Relaxed surfaces of S2O5F2 (P-421c)

Miller indices refer to the conventional cell with roughly a = 7.5 Å, c = 9.3 Å. A slab's termination, or an adsorbate's site, needn't be the most stable one. Unless it was free, the lattice is the bulk crystal's, which may come from another functional.

A (110) slab (24 F, 60 O and 24 S atoms), relaxed in r2SCAN+rVV10:
108
Lattice="9.0894 0 0 0 10.4824 0 0 0 28.433" pbc="T T F"
O 6.825 6.654 6.873
O 2.28 9.07 6.873
F 3.597 7.081 7.028
F 8.142 8.642 7.028
S 7.825 7.267 7.65
S 3.28 8.457 7.65
O 4.72 1.581 7.731
O 0.176 3.66 7.731
O 9.057 6.672 7.998
O 4.512 9.052 7.998
F 0.801 0.859 8.073
F 5.345 4.382 8.073
O 6.847 0.355 8.228
O 2.302 4.886 8.228
S 5.798 1.23 8.568
S 1.254 4.011 8.568
O 7.062 7.777 8.98
O 2.517 7.947 8.98
O 6.568 2.578 9.061
O 2.023 2.663 9.061
S 1.247 1.306 9.48
S 5.791 3.935 9.48
O 2.269 0.44 9.913
F 5.222 0.785 9.926
F 0.678 4.456 9.926
O 6.814 4.801 9.913
O 4.425 6.632 9.881
O 8.97 9.092 9.881
O 0.09 1.629 10.218
O 4.634 3.612 10.218
S 3.298 7.376 10.285
S 7.843 8.348 10.285
F 8.343 7.001 10.844
F 3.798 8.722 10.844
O 2.269 6.907 11.124
O 6.814 8.817 11.124
O 6.824 1.594 12.071
O 2.28 3.647 12.071
F 3.754 1.783 12.336
F 8.298 3.458 12.336
S 7.851 2.092 12.894
S 3.307 3.149 12.894
O 4.674 6.882 12.961
O 0.13 8.842 12.961
O 9.011 1.384 13.273
O 4.466 3.857 13.273
O 6.839 5.67 13.294
F 0.764 6.028 13.338
F 5.308 9.696 13.338
O 2.294 10.054 13.294
S 5.805 6.523 13.724
S 1.26 9.201 13.724
O 2.532 2.621 14.216
O 7.077 2.621 14.216
O 2.033 7.862 14.216
O 6.578 7.862 14.216
S 1.26 6.523 14.709
S 5.805 9.201 14.709
O 2.294 5.67 15.139
F 5.308 6.028 15.095
F 0.764 9.696 15.095
O 6.839 10.054 15.139
O 4.466 1.384 15.16
O 9.011 3.857 15.16
S 3.307 2.092 15.539
S 7.851 3.149 15.539
O 0.13 6.882 15.472
O 4.674 8.842 15.472
F 8.298 1.783 16.097
F 3.754 3.458 16.097
O 2.28 1.594 16.362
O 6.824 3.647 16.362
O 6.814 6.907 17.309
O 2.269 8.817 17.309
F 3.798 7.001 17.589
F 8.343 8.722 17.589
S 7.843 7.376 18.148
S 3.298 8.348 18.148
O 4.634 1.629 18.215
O 0.09 3.612 18.215
O 6.814 0.44 18.52
F 0.678 0.785 18.507
F 5.222 4.456 18.507
O 2.269 4.801 18.52
O 8.97 6.632 18.552
O 4.425 9.092 18.552
S 5.791 1.306 18.953
S 1.247 3.935 18.953
O 2.023 2.578 19.372
O 6.568 2.663 19.372
O 2.517 7.777 19.453
O 7.062 7.947 19.453
S 1.254 1.23 19.865
S 5.798 4.011 19.865
O 2.302 0.355 20.205
O 6.847 4.886 20.205
F 5.345 0.859 20.36
F 0.801 4.382 20.36
O 4.512 6.672 20.435
O 9.057 9.052 20.435
O 0.176 1.581 20.702
O 4.72 3.66 20.702
S 3.28 7.267 20.783
S 7.825 8.457 20.783
F 8.142 7.081 21.405
F 3.597 8.642 21.405
O 2.28 6.654 21.56
O 6.825 9.07 21.56

A (102) slab (24 F, 60 O and 24 S atoms), relaxed in r2SCAN+rVV10:
108
Lattice="7.4122 0 0 0 17.389 0 0 0 25.6155" pbc="T T F"
O 6.656 2.313 6.76
O 3.453 14.93 7.229
F 4.371 6.704 7.565
O 5.076 9.553 7.681
O 2.071 4.995 7.977
O 7.394 0.498 8.148
S 6.851 2.038 8.123
O 5.276 4.584 8.148
F 6.657 11.314 8.058
F 5.591 14.314 8.099
O 7.352 9.039 8.255
S 4.324 15.169 8.311
O 2.146 8.148 8.529
S 6.067 9.982 8.579
S 4.992 5.855 8.689
O 4.735 16.446 8.747
F 5.479 1.786 8.781
O 3.907 12.13 8.791
O 0.205 2.814 9.019
F 1.803 13.231 9.004
O 0.721 15.836 9.149
S 1.26 9.006 9.203
S 2.39 4.884 9.343
O 5.922 6.656 9.381
F 1.933 0.476 9.519
S 0.541 17.187 9.498
F 2.996 3.484 9.582
O 1.559 10.316 9.635
O 3.721 5.767 9.677
S 3.163 12.944 9.669
O 3.762 14.455 9.651
O 5.909 10.106 9.976
O 1.523 5.173 10.414
F 0.66 8.241 10.398
O 7.234 0.262 10.619
O 6.546 13.348 10.64
O 2.937 12.681 11.034
O 3.538 8.503 11.138
O 5.17 3.48 11.435
F 4.413 0.478 11.482
O 2.164 16.034 11.792
O 0.035 11.617 12.026
S 6.834 13.119 11.999
O 5.274 15.713 12.026
O 7.405 2.905 12.07
F 6.695 5.193 12.111
F 5.655 8.077 12.147
S 4.332 8.862 12.247
O 2.214 2.041 12.282
S 6.107 3.805 12.434
O 4.63 10.179 12.643
S 5.006 16.977 12.591
F 5.509 12.841 12.733
O 3.908 5.83 12.794
O 0.201 13.959 12.821
F 1.803 6.947 12.883
S 1.3 2.811 13.025
O 0.924 9.609 12.973
S 2.401 15.983 13.182
O 5.92 0.358 13.334
S 0.626 10.926 13.368
F 1.948 11.711 13.469
F 2.989 14.595 13.505
O 3.699 16.883 13.546
O 1.568 4.076 13.59
S 3.128 6.669 13.617
O 3.741 8.171 13.589
O 5.87 3.755 13.823
F 0.707 1.921 14.134
O 1.464 16.308 14.181
O 7.244 11.285 14.478
O 6.644 7.107 14.582
O 3.528 2.137 14.997
O 2.84 6.441 14.976
F 4.366 11.548 15.218
O 5.229 14.615 15.201
O 2.203 9.683 15.64
S 6.869 6.844 15.946
O 0.015 14.021 15.938
O 0.056 5.333 15.964
O 5.265 9.473 15.981
F 6.702 16.304 16.033
F 5.639 1.923 16.097
S 4.247 2.601 16.117
O 2.216 13.132 16.234
S 6.096 14.904 16.272
S 4.966 10.782 16.412
O 4.427 3.952 16.467
F 5.509 6.557 16.611
O 3.911 16.974 16.597
F 1.773 0.613 16.835
O 0.201 7.658 16.825
O 1.029 3.343 16.869
S 1.286 13.934 16.927
S 2.361 9.806 17.036
O 5.852 11.64 17.087
S 0.618 4.619 17.304
O 3.646 10.75 17.361
S 3.145 0.361 17.493
O 3.688 1.901 17.468
F 1.885 5.474 17.517
O 1.57 15.204 17.468
F 2.951 8.475 17.557
O 5.777 14.794 17.639
O 1.37 10.235 17.935
F 0.665 13.084 18.05
O 7.159 4.858 18.386
O 2.95 0.086 18.855

A (001) slab (16 F, 40 O and 16 S atoms), relaxed in r2SCAN+rVV10:
72
Lattice="7.4122 0 0 0 7.4122 0 0 0 31.7885" pbc="T T F"
O 4.505 2.256 6.769
O 2.908 5.156 6.769
O 3.706 0 6.994
S 4.278 1.307 7.779
S 3.134 6.105 7.779
F 5.64 0.709 8.206
F 1.772 6.704 8.206
O 3.521 1.52 8.951
O 3.891 5.893 8.951
O 5.841 3.491 9.2
O 1.572 3.921 9.2
F 0.703 1.795 9.84
F 6.709 5.617 9.84
S 1.303 3.127 10.334
S 6.109 4.285 10.334
O 0 3.706 11.109
O 5.932 0.841 11.343
O 1.48 6.572 11.343
O 2.217 2.84 11.365
O 5.195 4.572 11.365
O 3.706 0 11.597
S 5.008 0.579 12.372
S 2.404 6.834 12.372
F 4.416 1.921 12.842
F 2.996 5.492 12.842
O 2.149 0.203 13.518
O 5.264 7.209 13.518
O 7.213 2.144 13.73
O 0.199 5.268 13.73
F 1.921 3.007 14.397
F 5.491 4.406 14.397
S 0.585 2.407 14.873
S 6.827 5.006 14.873
O 0 3.706 15.648
O 0.857 1.486 15.903
O 4.563 2.22 15.886
O 2.849 5.192 15.886
O 6.555 5.926 15.903
O 3.706 0 16.141
S 4.291 1.299 16.915
S 3.121 6.113 16.915
F 5.627 0.699 17.392
F 1.785 6.713 17.392
O 3.507 1.562 18.058
O 3.905 5.85 18.058
O 5.855 3.503 18.271
O 1.558 3.909 18.271
F 0.71 1.785 18.946
F 6.702 5.627 18.946
S 1.302 3.128 19.417
S 6.11 4.285 19.417
O 0 3.706 20.191
O 5.923 0.866 20.424
O 2.226 2.865 20.446
O 5.186 4.547 20.446
O 1.489 6.546 20.424
O 3.706 0 20.68
S 5.009 0.579 21.455
S 2.403 6.833 21.455
F 4.409 1.911 21.949
F 3.003 5.501 21.949
O 2.135 0.215 22.588
O 5.278 7.197 22.588
O 7.227 2.186 22.837
O 0.185 5.226 22.837
F 1.934 2.997 23.583
F 5.478 4.415 23.583
S 0.572 2.399 24.01
S 6.84 5.014 24.01
O 0 3.706 24.795
O 0.798 1.45 25.019
O 6.614 5.962 25.019

A (103) slab (32 F, 80 O and 32 S atoms), relaxed in r2SCAN+rVV10:
144
Lattice="7.4122 0 0 0 24.0225 0 0 0 27.9097" pbc="T T F"
O 6.594 1.016 6.954
O 7.407 23.018 7.967
S 6.845 0.5 8.236
F 4.375 5.21 8.299
O 2.081 3.481 8.456
O 0.895 20.866 8.523
O 5.321 3.071 8.739
O 5.064 8.063 8.82
F 5.494 0.099 8.876
S 0.665 22.106 9.139
O 0.208 1.121 9.237
O 3.467 13.538 9.153
F 2.012 22.864 9.24
O 7.346 7.491 9.314
S 4.974 4.283 9.372
F 6.643 9.77 9.403
O 2.144 6.58 9.46
O 6.486 18.519 9.702
S 2.362 3.214 9.81
S 6.059 8.383 9.759
F 2.988 1.806 9.899
F 5.618 12.794 9.876
O 5.848 5.047 10.171
S 1.26 7.345 10.242
O 3.909 10.535 10.227
S 4.357 13.606 10.242
O 3.665 4.072 10.29
O 7.384 22.306 10.353
O 7.326 16.431 10.553
F 1.828 11.598 10.702
O 1.562 8.59 10.833
O 1.457 3.361 10.879
O 4.778 14.799 10.865
S 6.829 17.936 10.932
O 0.678 14.194 11.002
O 2.437 20.626 11.075
F 4.552 22.524 11.109
O 5.908 8.333 11.161
F 0.669 6.433 11.334
S 3.209 11.196 11.256
O 3.822 12.688 11.464
S 0.529 15.423 11.671
F 5.53 17.554 11.675
O 5.064 1.495 11.835
F 1.928 16.073 11.785
O 0.304 18.488 11.881
O 5.422 20.452 11.927
O 3.549 6.601 12.109
O 2.169 0.058 12.252
O 7.345 0.908 12.257
O 6.518 11.428 12.286
S 4.995 21.725 12.353
F 6.62 3.169 12.54
S 2.357 20.666 12.483
O 3.03 10.711 12.565
S 6.066 1.751 12.79
O 7.274 15.606 12.899
F 2.865 19.309 13.015
S 1.289 0.725 13.125
F 5.656 6.036 13.071
O 3.55 21.598 13.075
O 1.223 21.036 13.227
O 5.734 22.585 13.186
S 4.335 6.805 13.263
O 3.926 3.732 13.403
O 0.023 9.524 13.413
F 1.813 4.816 13.595
S 6.83 11.018 13.596
O 2.224 13.879 13.725
O 1.578 1.919 13.817
O 4.633 8.057 13.833
F 4.464 15.758 13.756
O 0.926 7.411 14.077
O 5.285 13.549 14.092
O 5.93 1.589 14.185
F 0.758 23.732 14.154
S 3.123 4.45 14.314
F 5.519 10.651 14.315
O 3.73 5.944 14.497
O 0.22 11.736 14.506
S 0.628 8.662 14.647
O 2.028 16.904 14.724
O 4.929 18.454 14.683
F 1.95 9.431 14.838
S 4.995 14.743 14.785
O 7.256 17.892 14.835
F 6.571 20.181 14.895
O 3.568 23.884 15.011
S 2.36 13.716 15.12
O 6.736 4.757 15.345
F 2.914 12.299 15.37
S 6.063 18.824 15.427
O 2.812 4.039 15.624
S 1.288 17.765 15.556
O 3.639 14.559 15.653
O 5.876 15.409 15.658
O 7.255 8.867 15.801
O 1.716 19.038 15.983
O 4.01 21.002 16.028
O 1.358 13.972 16.075
F 5.634 23.417 16.124
S 4.235 0.045 16.239
F 1.824 21.936 16.235
O 0.116 2.78 16.445
F 4.375 9.034 16.576
S 6.915 4.271 16.653
O 2.202 7.134 16.749
F 0.846 16.966 16.801
O 6.143 18.864 16.835
O 4.384 1.274 16.908
O 1.072 0.669 17.045
O 5.164 12.107 17.031
S 3.123 21.554 16.977
O 5.268 6.877 17.077
F 5.534 3.869 17.208
O 3.62 23.059 17.356
O 7.371 11.395 17.619
O 3.678 17.184 17.557
S 0.651 1.862 17.667
O 0.203 4.933 17.683
S 4.966 8.122 17.668
O 2.142 10.421 17.739
F 1.912 2.673 18.034
F 6.694 13.662 18.011
S 6.068 12.253 18.1
S 2.352 7.085 18.151
O 2.779 20.971 18.208
O 5.85 8.888 18.45
F 2.936 5.698 18.507
S 1.268 11.184 18.538
O 3.64 7.976 18.596
O 3.914 14.346 18.672
F 5.718 16.626 18.67
O 7.173 1.929 18.756
S 4.371 17.384 18.771
F 1.787 15.369 19.033
O 1.358 7.405 19.089
O 1.615 12.396 19.17
O 4.601 18.624 19.386
O 5.787 11.987 19.453
F 0.669 10.257 19.611
S 3.138 14.968 19.674
O 3.701 16.472 19.942
O 2.888 14.452 20.955

A (212) slab (32 F, 80 O and 32 S atoms), relaxed in r2SCAN+rVV10 with the first 58 atoms held:
144
Lattice="11.7285 0 0 -4.6844 15.8984 0 0 0 26.1882" pbc="T T F"
S -0.129 5.086 10.848
O -1.049 12.698 11.05
F -0.139 6.609 11.079
S 2.942 13.901 11.106
F 6.411 3.861 11.242
O 10.928 1.597 11.354
O 9.05 7.745 11.442
S 7.67 8.02 11.403
O 10.178 4.727 11.541
O 1.971 12.676 11.541
O 0.922 4.543 11.617
F 6.039 10.809 11.661
F 6.923 6.833 12.039
S 2.957 2.356 12.084
O 6.7 13.832 12.156
O -2.369 15.218 12.164
S -0.988 15.503 12.177
O 3.333 14.624 12.252
O 3.928 1.157 12.587
O 3.584 3.525 12.553
O 2.316 7.537 12.649
O 7.45 9.107 12.587
O 4.977 8.92 12.656
O 1.234 10.787 12.813
O 6.949 1.505 12.935
S 6.028 9.839 12.858
S 2.203 11.805 12.891
O -0.019 14.804 12.92
F 1.744 2.062 12.986
S 9.958 4.722 13.149
O 3.584 11.604 13.092
O 8.578 4.492 13.306
F 4.155 6.164 13.315
F -0.511 8.668 13.392
O -2.118 11.105 13.427
F 10.705 3.416 13.478
S 6.916 14.073 13.526
O -1.049 5.787 13.728
S 2.942 6.989 13.784
F 6.905 15.596 13.757
F 1.726 12.848 13.92
O 6.243 10.584 14.032
O 9.05 0.833 14.12
S 7.67 1.109 14.081
O 1.971 5.764 14.22
O 5.493 13.714 14.22
F 6.039 3.897 14.339
O -3.762 13.53 14.295
F 2.238 15.82 14.717
O 6.7 6.921 14.834
O -2.369 8.307 14.842
S -1.727 11.342 14.762
O 3.333 7.713 14.93
S -0.988 8.592 14.855
O -1.101 12.512 15.231
O 4.977 2.009 15.334
O 7.45 2.195 15.265
O -0.756 10.144 15.265
O -0.181 11.812 6.807
O 6.946 5.591 7.363
O 7.088 15.291 7.6
F 8.732 4.074 7.844
F 4.289 6.781 8.043
O 2.744 9.192 8.146
S -0.04 12.062 8.182
S 7.595 4.944 8.43
F -0.114 13.584 8.409
O -1.476 11.654 8.826
S -4.103 14.811 8.811
O 6.595 3.741 8.859
F 10.889 1.811 8.976
O 1 11.562 8.995
O -2.779 14.359 8.981
O 2.334 6.196 9.281
F 6.682 13.714 9.345
S 3.696 6.526 9.446
O -0.344 4.838 9.481
S 2.921 9.267 9.54
O 8.102 5.587 9.579
O 9.632 0.01 9.914
O 0.382 0.013 9.985
O 3.84 8.017 10.043
O 2.314 14.454 9.977
O 5.875 1.825 10.115
S 10.732 0.852 10.176
S 6.853 2.831 10.19
O 4.626 5.757 10.173
F 1.594 8.855 10.214
O 3.445 10.369 10.241
O 8.239 2.619 10.345
O 6.956 8.412 10.251
S -1.749 11.642 10.431
O -3.13 11.4 10.548
F 4.157 13.075 10.637
O 2.57 2.126 10.747
F -0.511 15.578 10.715
F -1.003 10.327 10.754
O 2.312 0.544 15.287
S 6.026 2.931 15.537
O 1.225 3.902 15.533
S 2.205 4.913 15.579
O -0.016 7.892 15.593
O 2.198 10.549 15.659
F -2.936 11.037 15.669
O 3.584 4.69 15.777
S 5.29 13.669 15.826
F 11.137 1.754 15.954
O 3.915 13.418 16.002
O 9.515 4.154 16.08
F 6.053 12.368 16.13
F -0.489 15.211 16.093
S 6.907 7.191 16.201
F 6.942 8.722 16.387
O 5.999 14.728 16.431
S 2.908 0.078 16.475
F 1.757 5.971 16.6
O 6.242 3.678 16.709
O 4.292 9.842 16.826
S 2.915 10.132 16.8
O 5.469 6.907 16.892
O -2.687 14.69 16.884
O 7.934 6.636 16.992
F 1.33 12.953 17.152
S 10.063 4.462 17.344
F 2.157 8.94 17.42
O 9.386 1.422 17.549
S 10.766 1.697 17.45
O 3.185 0.862 17.611
O -0.965 5.637 17.663
O -0.682 3.257 17.82
O 0.216 11.032 18.036
O 2.704 11.189 18.007
O 0.057 1.001 18.126
O -3.261 12.69 18.077
S -2.451 13.83 18.233
S 1.272 11.927 18.305
F 8.954 4.249 18.398
S 5.235 6.978 18.498
O -1.078 13.809 18.56
O 3.844 6.836 18.655
F 5.895 5.629 18.869
O 6.015 8.007 19.062
F -3.147 14.778 19.231
O 1.489 12.6 19.518

A (111) slab (24 F, 60 O and 24 S atoms), relaxed in r2SCAN+rVV10 with the first 57 atoms held:
108
Lattice="10.4824 0 0 5.2412 10.4922 0 0 0 29.9464" pbc="T T F"
O 8.827 0.443 11.34
F 6.008 8.985 11.729
O 10.037 5.438 11.795
S 9.194 9.217 12.278
F 6.997 1.585 12.371
O 10.037 10.339 12.394
S 8.367 0.913 12.585
S 3.125 6.137 12.623
O 3.585 4.824 12.839
O 3.864 7.312 12.874
O 7.862 9.637 13.103
O 6.899 7.353 13.222
F 9.715 8.121 13.227
S 6.529 8.713 13.153
O 1.658 2.04 13.337
F 12.238 6.289 13.312
O 13.103 10.068 13.352
O 9.105 1.719 13.476
O 6.897 4.38 13.611
F 4.474 2.43 13.999
O 5.687 9.375 14.066
S 11.771 2.662 14.548
F 8.726 5.522 14.641
O 10.928 3.783 14.664
S 7.357 4.85 14.855
S 12.598 10.074 14.893
O 6.618 0.757 15.144
O 12.138 8.762 15.109
S 3.953 2.158 15.423
O 2.621 3.082 15.373
O 3.583 0.798 15.492
F 11.25 1.566 15.497
O 7.862 3.513 15.622
O 3.583 5.978 15.608
F 13.968 10.226 15.582
O 6.618 5.656 15.746
O 8.827 8.317 15.881
O 4.796 2.82 16.336
F 11.25 6.367 16.27
S 3.953 6.599 16.819
O 4.796 7.72 16.934
F 6.997 9.459 16.911
S 8.367 8.787 17.125
S 8.367 3.519 17.163
O 8.827 2.206 17.38
O 9.105 4.694 17.414
O 13.103 7.019 17.643
S 11.771 6.095 17.693
O 12.14 4.735 17.762
F 4.474 5.503 17.768
F 6.997 3.67 17.852
O 7.862 7.45 17.892
O 12.14 9.915 17.878
O 9.105 9.593 18.017
O 1.656 1.761 18.151
F 14.956 10.304 18.54
O 10.928 6.757 18.606
O 3.638 3.16 6.764
F 12.143 4.046 7.78
S 3.117 3.574 8.001
O 2.79 2.197 8.799
O 6.824 4.867 8.805
O 3.734 4.496 8.874
O 11.99 6.976 9.125
F 9.629 5.181 9.455
F 13.921 8.083 9.993
S 6.473 5.279 10.106
S 2.278 2.19 10.349
S 12.553 7.453 10.323
O 5.572 6.313 10.419
O 1.934 0.849 10.593
O 11.929 3.307 10.573
O 8.871 3.421 10.876
F 6.055 4.024 10.903
S 9.178 4.797 10.882
O 7.812 5.664 10.941
F 3.641 2.467 11.018
O 13.08 6.127 11.086
O 8.833 8.599 11.064
O 11.904 8.311 11.236
S 6.54 0.029 19.1
O 5.679 1.136 19.231
F 3.459 2.943 19.186
S 2.109 2.226 19.401
S 7.393 7.467 19.443
O 6.947 6.153 19.689
O 6.645 8.633 19.707
O 7.868 0.461 19.916
F 11.29 9.411 20.049
S 14.455 10.042 19.973
O 2.672 0.894 20.14
F 8.768 7.64 20.106
O 14.103 8.68 20.073
O 8.751 3.284 20.162
O 11.834 2.994 20.308
O 10.056 0.243 20.862
F 5.938 3.734 20.851
S 9.132 4.038 21.292
O 9.921 5.2 21.261
S 3.207 0.895 21.67
O 9.048 10.127 21.839
O 3.817 2.132 21.968
O 7.816 4.457 22.144
F 9.74 3.061 22.323
S 6.502 3.494 22.269
F 1.839 0.874 22.384
O 6.908 2.146 22.352
O 5.682 4.159 23.196

A (210) slab (32 F, 80 O and 32 S atoms), relaxed in r2SCAN+rVV10 with the first 72 atoms held:
144
Lattice="9.0894 0 0 0 16.5741 0 0 0 29.1738" pbc="T T F"
S 3.297 5.873 11.379
O 6.812 11.829 11.538
S 5.793 1.104 11.727
O 0.105 15.268 11.702
O 4.44 6.456 11.964
F 0.773 1.485 12.232
O 4.649 0.52 12.31
O 6.822 1.759 12.429
O 2.521 4.972 12.484
O 7.066 4.972 12.484
O 6.822 8.186 12.538
F 0.773 8.46 12.735
O 4.649 9.424 12.657
O 4.44 3.488 13.004
S 5.793 8.84 13.241
O 0.105 11.251 13.266
O 6.812 14.689 13.43
S 3.297 4.072 13.588
O 8.985 5.848 13.79
F 3.772 14.683 13.767
S 7.841 5.03 13.907
F 5.317 11.976 13.907
O 2.277 12.313 13.914
F 8.317 3.566 13.969
O 2.267 16.52 14.04
O 2.024 9.944 14.141
O 6.568 9.944 14.141
S 1.248 11.368 14.083
O 2.267 3.369 14.242
S 1.248 8.521 14.199
F 8.317 16.323 14.313
O 2.277 7.576 14.368
F 5.317 7.913 14.375
S 7.841 14.859 14.375
F 3.772 5.206 14.515
O 8.985 14.041 14.492
S 3.297 15.817 14.694
O 6.812 5.2 14.852
O 0.105 8.638 15.016
S 5.793 11.049 15.041
O 4.44 16.401 15.278
F 0.773 11.429 15.547
O 4.649 10.464 15.625
O 6.822 11.703 15.744
O 2.521 14.917 15.798
O 7.066 14.917 15.798
O 6.822 1.556 15.853
F 0.773 1.83 16.05
O 4.649 2.795 15.972
O 4.44 13.433 16.318
S 5.793 2.21 16.555
O 0.105 4.621 16.58
O 6.812 8.06 16.744
S 3.297 14.016 16.903
F 3.772 8.053 17.081
O 8.985 15.792 17.105
F 5.317 5.347 17.222
O 2.277 5.684 17.228
S 7.841 14.974 17.222
F 8.317 13.51 17.283
S 1.248 4.739 17.398
O 2.267 9.89 17.355
S 1.248 1.891 17.513
O 2.024 3.315 17.456
O 6.568 3.315 17.456
F 8.317 9.693 17.628
O 2.267 13.314 17.557
O 2.277 0.946 17.683
F 5.317 1.283 17.69
S 7.841 8.229 17.69
O 8.985 7.412 17.807
F 3.772 15.151 17.83
O 6.804 11.197 6.803
F 3.512 11.313 7.139
O 2.287 13.334 7.497
F 8.23 12.927 7.632
S 7.823 11.442 7.739
O 9.006 10.683 7.867
S 3.269 12.514 8.081
O 4.529 12.962 8.531
O 7.053 11.513 9.169
O 2.502 11.727 9.265
O 6.848 14.718 9.342
O 4.704 16.01 9.289
F 0.802 15.108 9.424
O 4.28 10.041 9.692
O 0.158 1.337 9.927
S 5.801 15.429 9.958
O 6.827 4.636 10.118
S 3.266 10.773 10.341
F 3.776 4.743 10.449
O 8.973 12.449 10.44
F 5.331 2.02 10.576
O 2.323 2.366 10.648
S 7.832 11.633 10.587
O 2.278 6.585 10.722
F 8.304 10.166 10.687
S 1.277 1.433 10.779
O 2.04 16.572 10.849
O 6.567 16.561 10.84
F 8.25 6.371 10.942
S 1.257 15.155 10.896
S 7.839 4.89 11.061
O 2.219 10.219 11.101
O 2.278 14.202 11.073
F 5.251 14.565 11.11
O 9.024 4.135 11.2
F 3.933 11.882 11.179
S 3.293 9.184 18.012
O 6.811 15.143 18.166
O 0.11 2.006 18.338
S 5.807 4.431 18.36
O 4.431 9.766 18.609
F 0.78 4.792 18.866
O 4.679 3.854 18.978
O 6.853 5.094 19.03
O 2.511 8.259 19.096
O 7.063 8.309 19.112
F 0.594 11.867 19.268
O 4.686 12.78 19.328
O 6.832 11.501 19.386
O 4.486 6.862 19.667
S 5.779 12.202 20.004
O 9.073 14.645 20.031
S 3.276 7.357 20.199
O 9.027 9.138 20.391
O 2.225 15.695 20.373
S 7.822 8.416 20.537
F 5.338 15.377 20.525
O 2.013 13.311 20.552
F 8.198 6.93 20.702
O 2.305 10.938 20.652
S 1.254 11.874 20.66
S 1.245 14.728 20.661
O 2.267 6.566 20.777
O 6.516 13.322 20.918
F 5.225 11.325 21.145
F 3.638 8.478 21.195
O 6.808 8.719 21.463
O 0.235 11.947 21.63
S 5.707 14.481 21.725
O 4.508 13.953 22.249
F 1.001 14.731 22.187
O 6.697 15.139 22.477

A (112) slab (32 F, 80 O and 32 S atoms), relaxed in r2SCAN+rVV10 with the first 72 atoms held:
144
Lattice="10.4824 0 0 0 13.8743 0 0 0 29.399" pbc="T T F"
O 2.621 5.3 11.474
O 7.862 12.238 11.474
S 3.125 0.204 11.563
F 1.756 0.909 11.581
S 7.357 7.141 11.563
F 8.726 7.846 11.581
O 7.862 5.626 11.85
O 2.621 12.564 11.85
O 4.796 4.738 12.298
O 5.687 11.675 12.298
O 6.899 1.023 12.644
O 3.583 7.96 12.644
O 3.864 0.674 12.67
O 6.618 7.611 12.67
O 8.827 3.817 13.084
O 1.656 10.754 13.084
S 8.367 5.128 13.309
S 2.116 12.065 13.309
F 9.715 1.174 13.397
F 0.767 8.111 13.397
O 1.656 3.144 13.667
O 8.827 10.081 13.667
O 9.105 6.156 13.931
O 1.377 13.093 13.931
S 6.529 1.214 13.991
F 6.997 5.045 14.01
S 3.953 8.151 13.991
F 3.485 11.983 14.01
O 1.658 6.081 14.273
O 8.824 13.018 14.273
O 5.687 2.236 14.468
F 4.474 6.805 14.529
O 4.796 9.173 14.468
F 6.008 13.742 14.529
S 9.194 0.451 14.653
S 1.288 7.388 14.653
O 7.862 1.34 14.908
O 2.621 8.278 14.908
S 2.116 3.181 14.997
F 3.485 3.886 15.015
S 8.367 10.118 14.997
F 6.997 10.823 15.015
O 2.621 1.667 15.284
O 7.862 8.604 15.284
O 10.037 0.778 15.732
O 0.445 7.715 15.732
O 1.377 3.651 16.103
O 8.824 4 16.077
O 9.105 10.588 16.103
O 1.658 10.937 16.077
O 6.897 6.794 16.517
O 3.585 13.731 16.517
S 3.125 1.168 16.743
S 7.357 8.105 16.743
F 6.008 4.152 16.83
F 4.474 11.089 16.83
O 3.585 6.121 17.101
O 6.897 13.058 17.101
F 1.756 1.086 17.443
O 3.864 2.196 17.364
S 9.194 4.191 17.425
F 8.726 8.023 17.443
O 6.618 9.133 17.364
S 1.288 11.128 17.425
O 6.899 2.121 17.707
O 3.583 9.058 17.707
O 10.037 5.213 17.901
O 0.445 12.15 17.901
F 9.715 2.845 17.963
F 0.767 9.782 17.963
S 6.529 3.428 18.086
S 3.953 10.365 18.086
O 8.872 4.253 6.794
O 1.61 11.191 6.794
S 8.368 4.238 8.105
F 6.915 4.762 8.071
S 2.114 11.175 8.105
F 3.568 11.7 8.071
O 8.036 2.674 8.405
O 2.446 9.611 8.405
O 9.003 4.813 9.226
O 1.659 5.03 9.19
O 1.479 11.75 9.226
O 8.823 11.967 9.19
O 7.203 0.805 9.662
O 3.28 7.743 9.662
S 7.538 2.155 9.869
S 2.944 9.092 9.869
F 4.479 5.144 9.966
F 6.004 12.081 9.966
O 3.593 0.162 10.238
O 6.889 7.1 10.238
O 6.701 3.128 10.453
S 1.296 5.211 10.539
O 3.781 10.065 10.453
S 9.186 12.148 10.539
F 8.904 2.207 10.585
F 1.578 9.144 10.585
O 3.588 3.108 10.831
O 6.895 10.046 10.831
O 0.468 6.239 11.032
O 10.014 13.176 11.032
F 0.747 3.866 11.066
F 9.735 10.803 11.066
S 3.952 4.414 11.219
S 6.531 11.351 11.219
O 7.866 4.313 18.342
O 2.617 11.25 18.342
S 3.148 6.163 18.438
S 7.334 13.1 18.438
F 1.769 6.851 18.472
F 8.714 13.789 18.472
O 2.661 4.64 18.741
O 7.821 11.578 18.741
O 5.687 3.759 19.163
O 4.795 10.696 19.163
O 3.896 6.646 19.53
O 6.98 6.907 19.511
O 6.587 13.583 19.53
O 3.502 13.844 19.511
O 1.796 2.804 20.013
O 8.686 9.741 20.013
S 2.183 4.145 20.206
S 8.299 11.082 20.206
F 0.689 0.136 20.329
F 9.793 7.073 20.329
S 3.882 0.306 20.829
O 1.383 5.134 20.812
S 6.6 7.243 20.829
O 9.099 12.072 20.812
F 3.547 4.153 20.92
F 6.936 11.09 20.92
O 4.655 1.424 21.188
O 8.79 5.073 21.173
O 5.827 8.361 21.188
O 1.692 12.01 21.173
F 5.965 5.985 21.465
F 4.518 12.923 21.465
S 9.212 6.359 21.57
S 1.27 13.296 21.57
O 2.572 0.386 21.78
O 7.911 7.323 21.78
O 10.031 6.645 22.675
O 0.452 13.583 22.675
